Relaxed structures: P63/mmc Ru2B3(10-10) on R-3m RbTmO2(10-14)

3 cells of Ru2B3(10-10) on 4 of RbTmO2(10-14), with [1-210] along [3-2-1-1]; the film is strained by −2.7% and −4.9% in the plane and +2.6% along its normal. The learned potential PET-MAD placed the film on the substrate, for up to three pairs of terminations. DFT then relaxed up to 6 Å on each side of the interface, with the rest of the substrate held and the rest of the film rigid, and the same atoms of each slab alone.

The interface (90 B, 64 O, 32 Rb, 60 Ru and 32 Tm atoms), relaxed in r2SCAN+rVV10:
278
Lattice="3.4033 7.5617 0 -10.2098 7.5617 0 0 0 46.08" pbc="T T F"
Rb -5.098 4.292 6.972
Rb -1.694 4.292 6.972
Rb 1.709 4.292 6.972
Rb -5.098 11.854 6.972
O -6.809 6.624 7.287
O -3.406 6.624 7.287
O -0.003 6.624 7.287
O -6.809 14.185 7.287
Tm -8.509 8.023 7.562
Tm -5.106 8.023 7.562
Tm -1.703 8.023 7.562
Tm 1.7 8.023 7.562
O -0.001 2.032 7.67
O -6.808 9.594 7.67
O -3.405 9.594 7.67
O -0.001 9.594 7.67
O -8.509 8.194 9.747
O -5.105 8.194 9.747
O -1.702 8.194 9.747
O 1.701 8.194 9.747
Tm 0 2.183 9.954
Rb -6.804 5.848 9.955
Rb -3.401 5.848 9.955
Rb 0.003 5.848 9.955
Tm -6.807 9.745 9.954
Tm -3.404 9.745 9.954
Tm -0.001 9.745 9.954
Rb -6.804 13.409 9.955
O -1.703 3.636 10.242
O -8.509 11.197 10.242
O -5.106 11.197 10.242
O -1.703 11.197 10.242
O 0 2.214 12.308
O -6.806 9.775 12.308
O -3.403 9.776 12.308
O 0 9.776 12.308
Tm -1.702 3.684 12.564
Rb -8.508 7.465 12.564
Rb -5.105 7.465 12.564
Rb -1.702 7.465 12.564
Rb 1.702 7.465 12.564
Tm -8.508 11.246 12.564
Tm -5.105 11.246 12.564
Tm -1.702 11.246 12.564
O -6.806 5.154 12.82
O -3.403 5.154 12.82
O 0 5.154 12.82
O -6.806 12.716 12.82
O -1.702 3.745 14.826
O -8.508 11.307 14.826
O -5.105 11.307 14.826
O -1.702 11.307 14.826
Rb 0 1.435 15.082
Tm -6.806 5.216 15.082
Tm -3.403 5.216 15.082
Tm 0 5.216 15.082
Rb -6.806 8.997 15.082
Rb -3.403 8.997 15.082
Rb 0 8.997 15.082
Tm -6.806 12.777 15.082
O -8.508 6.686 15.338
O -5.105 6.686 15.338
O -1.702 6.686 15.338
O 1.702 6.686 15.338
O -6.806 5.277 17.345
O -3.403 5.277 17.345
O 0 5.277 17.345
O -6.806 12.839 17.345
Rb -1.702 2.967 17.6
Tm -8.508 6.747 17.6
Tm -5.105 6.747 17.6
Tm -1.702 6.747 17.6
Tm 1.702 6.748 17.6
Rb -8.508 10.528 17.6
Rb -5.105 10.528 17.6
Rb -1.702 10.528 17.6
O 0 0.656 17.856
O -6.806 8.218 17.856
O -3.403 8.218 17.856
O 0 8.218 17.856
O -8.508 6.809 19.863
O -5.105 6.809 19.863
O -1.702 6.809 19.863
O 1.702 6.809 19.863
Tm 0 0.718 20.118
Rb -3.403 4.498 20.118
Rb 0 4.498 20.118
Tm -6.806 8.279 20.118
Tm -3.403 8.279 20.118
Tm 0 8.279 20.118
Rb -6.806 12.06 20.118
Rb -3.403 12.06 20.118
O -1.702 2.188 20.374
O -8.508 9.749 20.374
O -5.105 9.749 20.374
O -1.702 9.749 20.374
O 0.028 0.773 22.369
O -3.417 8.341 22.37
O 0.012 8.316 22.351
O -6.814 8.364 22.379
Tm -1.707 2.236 22.615
Rb -5.088 6.016 22.642
Tm -8.513 9.808 22.635
Tm -1.682 9.776 22.612
Rb -1.729 6.044 22.735
Rb 1.695 6.069 22.694
Tm -5.094 9.784 22.671
Rb -5.044 13.614 22.718
O -3.376 3.692 22.886
O 0.013 3.744 22.967
O -3.416 11.24 22.958
O -6.816 11.352 23.077
O -1.699 2.238 24.778
O -8.484 9.826 24.823
O -1.664 9.762 24.792
O -5.134 9.867 24.889
Tm -3.425 3.719 25.147
O -5.096 5.066 25.118
Tm -0.104 3.619 25.194
Rb -10.131 7.588 25.236
Rb 0.027 7.588 25.21
Tm -3.235 11.15 25.154
Rb -3.372 7.501 25.348
Rb -6.698 7.557 25.322
Tm -6.877 11.125 25.256
O -1.698 5.104 25.539
O -4.899 12.66 25.758
O 1.581 5.005 26.01
B -4.914 12.699 27.1
Ru -1.796 5.193 27.79
Ru 0.879 4.046 27.928
B -4.942 9.64 27.937
B -1.391 11.054 27.917
Ru -2.867 2.626 28.036
B -3.743 6.018 27.998
Ru 1.918 6.522 28
B -8.643 8.256 28.039
B -2.508 8.575 28.048
B -7.462 10.71 28.041
B -6.394 13.294 27.994
Ru -0.329 1.544 28.056
B -6.091 7.047 28.104
Ru -0.619 7.706 28.08
B -1.016 3.453 28.66
B -3.539 4.439 28.715
B 0.012 5.814 28.708
Ru -7.96 6.421 28.746
B -2.435 6.965 28.719
Ru -5.677 11.456 28.688
Ru -5.474 5.269 28.848
Ru -4.349 7.853 28.828
B 1.256 8.347 28.751
B -1.265 9.539 28.8
B -8.737 9.805 28.794
Ru -3.185 10.382 28.764
B -7.595 12.312 28.834
B -6.5 14.842 28.796
Ru -6.797 8.926 28.851
B -4.447 10.928 30.435
Ru 0.212 2.818 30.488
Ru -2.279 3.919 30.47
B -4.224 4.766 30.467
Ru 1.333 5.314 30.51
B -6.727 5.87 30.475
Ru -1.161 6.414 30.489
B -9.206 6.973 30.478
B -3.092 7.284 30.48
Ru 2.462 7.833 30.515
B -5.564 8.385 30.535
Ru -0.019 8.941 30.524
B -8.06 9.501 30.49
B -1.968 9.817 30.468
B -6.911 12.015 30.47
B -1.608 2.108 31.375
B -4.085 3.199 31.381
B -0.482 4.614 31.382
B -2.958 5.709 31.381
Ru -4.9 6.572 31.399
B 0.65 7.123 31.387
Ru -7.39 7.683 31.387
B -1.829 8.239 31.381
B -9.336 8.552 31.382
Ru -3.769 9.106 31.391
Ru -6.249 10.209 31.382
B -8.196 11.075 31.387
Ru -2.633 11.621 31.381
Ru -5.114 12.724 31.378
B -7.064 13.581 31.387
Ru -0.362 1.534 33.084
Ru -2.854 2.649 33.084
Ru 0.773 4.054 33.084
Ru -1.72 5.17 33.084
B -3.658 6.021 33.062
Ru 1.907 6.575 33.084
B -6.145 7.135 33.069
Ru -0.585 7.691 33.084
B -8.633 8.239 33.06
B -2.524 8.542 33.062
B -5.011 9.655 33.069
B -7.499 10.76 33.06
B -1.39 11.062 33.062
B -3.876 12.176 33.069
B -6.365 13.28 33.06
Ru -5.467 5.316 33.945
Ru -7.959 6.429 33.944
Ru -4.333 7.836 33.945
Ru -6.824 8.95 33.944
Ru -3.198 10.357 33.945
Ru -5.69 11.47 33.944
B -1.041 3.352 33.96
B -3.529 4.46 33.967
B 0.093 5.873 33.96
B -2.395 6.981 33.967
B 1.228 8.393 33.96
B -1.26 9.501 33.967
B -8.763 9.799 33.966
B -7.628 12.32 33.966
B -6.494 14.841 33.966
Ru 0.202 2.798 35.635
Ru -2.283 3.905 35.636
B -4.223 4.769 35.646
Ru 1.337 5.319 35.635
B -6.712 5.876 35.648
Ru -1.148 6.426 35.636
B -9.2 6.979 35.645
B -3.088 7.289 35.646
Ru 2.471 7.839 35.635
B -5.578 8.397 35.648
Ru -0.014 8.946 35.636
B -8.066 9.499 35.645
B -1.954 9.81 35.646
B -4.443 10.917 35.648
B -6.931 12.02 35.645
B -1.607 2.092 36.493
B -4.09 3.197 36.548
B -0.473 4.612 36.493
B -2.956 5.717 36.548
Ru -4.901 6.582 36.529
B 0.662 7.133 36.493
Ru -7.387 7.686 36.528
B -1.822 8.238 36.548
B -9.334 8.55 36.547
Ru -3.767 9.103 36.529
Ru -6.253 10.207 36.528
B -8.199 11.07 36.547
Ru -2.633 11.624 36.529
Ru -5.119 12.727 36.528
B -7.065 13.591 36.547
Ru -0.387 1.551 38.23
Ru -2.823 2.637 38.229
Ru 0.747 4.072 38.23
Ru -1.689 5.158 38.229
Ru 1.882 6.592 38.23
Ru -0.554 7.679 38.229
B -3.609 6.013 38.269
B -8.675 8.259 38.264
B -2.474 8.533 38.269
B -7.541 10.78 38.264
B -1.34 11.054 38.269
B -6.407 13.3 38.264
B -6.142 7.137 38.358
B -5.008 9.658 38.358
B -3.873 12.178 38.358
B -1.04 3.356 39.047
B -3.494 4.45 39.045
Ru -5.415 5.302 38.997
B 0.094 5.877 39.047
Ru -8.005 6.45 38.997
B -2.36 6.97 39.045
Ru -4.281 7.822 38.997
B 1.228 8.397 39.047
Ru -6.87 8.97 38.997
B -1.225 9.491 39.045
B -8.788 9.823 39.04
Ru -3.146 10.343 38.997
Ru -5.736 11.491 38.997
B -7.654 12.344 39.04
B -6.519 14.865 39.04

The strained slab of P63/mmc Ru2B3(10-10) alone (90 B and 60 Ru atoms), relaxed in r2SCAN+rVV10:
150
Lattice="3.4033 7.5617 0 -10.2098 7.5617 0 0 0 25.6" pbc="T T F"
B -3.63 6.02 7.247
B -8.585 8.222 7.246
B -2.496 8.54 7.247
B -7.45 10.742 7.246
B -1.362 11.061 7.247
B -6.316 13.263 7.246
Ru -0.284 1.51 7.313
Ru -2.856 2.648 7.313
Ru 0.85 4.031 7.313
Ru -1.722 5.169 7.313
Ru 1.985 6.551 7.313
B -6.108 7.121 7.277
Ru -0.587 7.69 7.313
B -4.973 9.641 7.277
B -3.839 12.162 7.277
B -1.003 3.34 8.01
B -3.527 4.462 8.039
B 0.132 5.86 8.01
B -2.393 6.982 8.039
B 1.266 8.381 8.01
B -1.258 9.503 8.039
B -8.688 9.78 8.038
B -7.554 12.3 8.039
B -6.419 14.821 8.038
Ru -5.451 5.316 8.087
Ru -7.899 6.404 8.087
Ru -4.316 7.837 8.087
Ru -6.765 8.925 8.087
Ru -3.182 10.357 8.087
Ru -5.63 11.445 8.087
Ru 0.245 2.786 9.789
Ru -2.251 3.893 9.79
B -4.192 4.756 9.759
Ru 1.379 5.306 9.789
B -6.675 5.86 9.796
Ru -1.117 6.414 9.79
B -9.159 6.964 9.758
B -3.058 7.276 9.759
Ru 2.514 7.827 9.789
B -5.54 8.38 9.796
Ru 0.018 8.934 9.79
B -8.024 9.485 9.758
B -1.923 9.797 9.759
B -4.406 10.901 9.796
B -6.89 12.005 9.758
B -1.57 2.079 10.667
B -4.055 3.184 10.669
B -0.436 4.6 10.667
B -2.921 5.704 10.669
Ru -4.863 6.567 10.676
B 0.699 7.12 10.667
Ru -7.352 7.673 10.674
B -1.786 8.225 10.669
B -9.296 8.536 10.668
Ru -3.729 9.087 10.676
Ru -6.218 10.194 10.674
B -8.161 11.056 10.668
Ru -2.595 11.608 10.676
Ru -5.084 12.714 10.674
B -7.027 13.577 10.668
B -3.621 6.008 12.348
B -8.596 8.226 12.346
B -2.487 8.529 12.348
B -7.462 10.747 12.346
B -1.352 11.05 12.348
B -6.327 13.268 12.346
Ru -0.324 1.521 12.37
Ru -2.817 2.637 12.37
Ru 0.81 4.041 12.37
Ru -1.682 5.157 12.37
Ru 1.945 6.562 12.37
B -6.108 7.122 12.356
Ru -0.548 7.678 12.37
B -4.973 9.643 12.356
B -3.839 12.163 12.356
B -1.004 3.34 13.246
Ru -5.43 5.303 13.232
B 0.131 5.86 13.246
Ru -7.922 6.416 13.23
Ru -4.295 7.824 13.232
B 1.265 8.381 13.246
Ru -6.787 8.937 13.23
Ru -3.161 10.344 13.232
Ru -5.653 11.457 13.23
B -3.492 4.447 13.253
B -2.357 6.968 13.253
B -1.223 9.488 13.253
B -8.725 9.787 13.252
B -7.591 12.307 13.252
B -6.457 14.828 13.252
Ru 0.24 2.785 14.922
Ru -2.245 3.893 14.922
B -4.185 4.756 14.932
Ru 1.374 5.306 14.922
B -6.675 5.863 14.934
Ru -1.111 6.413 14.922
B -9.163 6.966 14.931
B -3.051 7.276 14.932
Ru 2.509 7.827 14.922
B -5.54 8.384 14.934
Ru 0.024 8.934 14.922
B -8.028 9.486 14.931
B -1.916 9.797 14.932
B -4.406 10.905 14.934
B -6.894 12.007 14.931
B -1.57 2.079 15.78
B -4.053 3.184 15.834
B -0.435 4.6 15.78
B -2.919 5.704 15.834
Ru -4.864 6.57 15.816
B 0.699 7.12 15.78
Ru -7.35 7.673 15.815
B -1.784 8.225 15.834
B -9.296 8.537 15.834
Ru -3.73 9.09 15.816
Ru -6.215 10.194 15.815
B -8.162 11.057 15.834
Ru -2.595 11.611 15.816
Ru -5.081 12.714 15.815
B -7.027 13.578 15.834
Ru -0.35 1.538 17.517
Ru -2.786 2.625 17.515
Ru 0.785 4.059 17.517
Ru -1.651 5.145 17.515
Ru 1.919 6.579 17.517
Ru -0.517 7.666 17.515
B -3.571 6 17.555
B -6.105 7.124 17.644
B -8.638 8.246 17.55
B -2.437 8.52 17.555
B -4.97 9.645 17.644
B -7.504 10.767 17.55
B -1.302 11.041 17.555
B -3.836 12.165 17.644
B -6.369 13.287 17.55
B -1.003 3.344 18.334
B -3.457 4.437 18.331
Ru -5.378 5.289 18.283
B 0.132 5.864 18.334
Ru -7.967 6.437 18.283
B -2.322 6.958 18.331
Ru -4.243 7.81 18.283
B 1.266 8.385 18.334
Ru -6.833 8.957 18.283
B -1.188 9.478 18.331
B -8.751 9.811 18.326
Ru -3.109 10.33 18.283
Ru -5.698 11.478 18.283
B -7.616 12.331 18.326
B -6.482 14.852 18.326
